Relaxed structures: BaRhO6I

Hydrostatic pressure was applied to BaRhO6I. The atoms and the lattice relaxed at each pressure.

BaRhO6I (P312), relaxed in HSE06 (VASP) (doubtful: two programs disagree under PBEsol):
{"group": "P312", "cell": {"a": 5.207, "c": 5.788}, "sites": [["Ba", "1a", 0, 0, 0], ["I", "1f", "2/3", "1/3", 0.5], ["O", "6l", 0.3835, 0.0207, 0.6837], ["Rh", "1d", "1/3", "2/3", 0.5]]}

BaRhO6I (P312), relaxed in r2SCAN+rVV10 (VASP):
{"group": "P312", "cell": {"a": 5.222, "c": 5.754}, "sites": [["Ba", "1a", 0, 0, 0], ["I", "1f", "2/3", "1/3", 0.5], ["O", "6l", 0.3817, 0.0179, 0.6872], ["Rh", "1d", "1/3", "2/3", 0.5]]}

BaRhO6I (P312), at 5 GPa, relaxed in HSE06 (VASP) (doubtful: two programs disagree under PBEsol):
{"group": "P312", "cell": {"a": 5.159, "c": 5.63}, "sites": [["Ba", "1a", 0, 0, 0], ["I", "1f", "2/3", "1/3", 0.5], ["O", "6l", 0.3832, 0.0203, 0.6886], ["Rh", "1d", "1/3", "2/3", 0.5]]}

BaRhO6I (P312), at 5 GPa, relaxed in PBEsol (GPAW) (doubtful: two programs disagree under PBEsol):
{"group": "P312", "cell": {"a": 5.246, "c": 5.586}, "sites": [["Ba", "1a", 0, 0, 0], ["I", "1f", "2/3", "1/3", 0.5], ["O", "6l", 0.3734, 0.0019, 0.6959], ["Rh", "1d", "1/3", "2/3", 0.5]]}

BaRhO6I (P312), at 5 GPa, relaxed in r2SCAN (VASP) (doubtful: two programs disagree under PBEsol):
{"group": "P312", "cell": {"a": 5.187, "c": 5.632}, "sites": [["Ba", "1a", 0, 0, 0], ["I", "1f", "2/3", "1/3", 0.5], ["O", "6l", 0.3821, 0.0179, 0.6909], ["Rh", "1d", "1/3", "2/3", 0.5]]}

BaRhO6I (P312), at 5 GPa, relaxed in r2SCAN+rVV10 (VASP):
{"group": "P312", "cell": {"a": 5.177, "c": 5.597}, "sites": [["Ba", "1a", 0, 0, 0], ["I", "1f", "2/3", "1/3", 0.5], ["O", "6l", 0.3819, 0.0176, 0.6921], ["Rh", "1d", "1/3", "2/3", 0.5]]}

BaRhO6I (P312), at 10 GPa, relaxed in HSE06 (VASP) (doubtful: two programs disagree under PBEsol):
{"group": "P312", "cell": {"a": 5.122, "c": 5.497}, "sites": [["Ba", "1a", 0, 0, 0], ["I", "1f", "2/3", "1/3", 0.5], ["O", "6l", 0.3836, 0.0199, 0.6929], ["Rh", "1d", "1/3", "2/3", 0.5]]}

BaRhO6I (P312), at 10 GPa, relaxed in PBEsol (GPAW) (doubtful: two programs disagree under PBEsol):
{"group": "P312", "cell": {"a": 5.21, "c": 5.435}, "sites": [["Ba", "1a", 0, 0, 0], ["I", "1f", "2/3", "1/3", 0.5], ["O", "6l", 0.3752, 0.0024, 0.7013], ["Rh", "1d", "1/3", "2/3", 0.5]]}

BaRhO6I (P312), at 10 GPa, relaxed in r2SCAN (VASP) (doubtful: two programs disagree under PBEsol):
{"group": "P312", "cell": {"a": 5.151, "c": 5.493}, "sites": [["Ba", "1a", 0, 0, 0], ["I", "1f", "2/3", "1/3", 0.5], ["O", "6l", 0.3829, 0.0177, 0.6955], ["Rh", "1d", "1/3", "2/3", 0.5]]}

BaRhO6I (P312), at 10 GPa, relaxed in r2SCAN+rVV10 (VASP):
{"group": "P312", "cell": {"a": 5.144, "c": 5.458}, "sites": [["Ba", "1a", 0, 0, 0], ["I", "1f", "2/3", "1/3", 0.5], ["O", "6l", 0.383, 0.0174, 0.6968], ["Rh", "1d", "1/3", "2/3", 0.5]]}

BaRhO6I (P312), at 15 GPa, relaxed in HSE06 (VASP) (doubtful: two programs disagree under PBEsol):
{"group": "P312", "cell": {"a": 5.095, "c": 5.376}, "sites": [["Ba", "1a", 0, 0, 0], ["I", "1f", "2/3", "1/3", 0.5], ["O", "6l", 0.3845, 0.0196, 0.6971], ["Rh", "1d", "1/3", "2/3", 0.5]]}

BaRhO6I (P312), at 15 GPa, relaxed in PBEsol (GPAW) (doubtful: two programs disagree under PBEsol):
{"group": "P312", "cell": {"a": 5.186, "c": 5.291}, "sites": [["Ba", "1a", 0, 0, 0], ["I", "1f", "2/3", "1/3", 0.5], ["O", "6l", 0.3778, 0.0027, 0.7068], ["Rh", "1d", "1/3", "2/3", 0.5]]}

BaRhO6I (P312), at 15 GPa, relaxed in r2SCAN (VASP) (doubtful: two programs disagree under PBEsol):
{"group": "P312", "cell": {"a": 5.126, "c": 5.361}, "sites": [["Ba", "1a", 0, 0, 0], ["I", "1f", "2/3", "1/3", 0.5], ["O", "6l", 0.3845, 0.0175, 0.7001], ["Rh", "1d", "1/3", "2/3", 0.5]]}

BaRhO6I (P312), at 15 GPa, relaxed in r2SCAN+rVV10 (VASP):
{"group": "P312", "cell": {"a": 5.123, "c": 5.321}, "sites": [["Ba", "1a", 0, 0, 0], ["I", "1f", "2/3", "1/3", 0.5], ["O", "6l", 0.3851, 0.0172, 0.7018], ["Rh", "1d", "1/3", "2/3", 0.5]]}
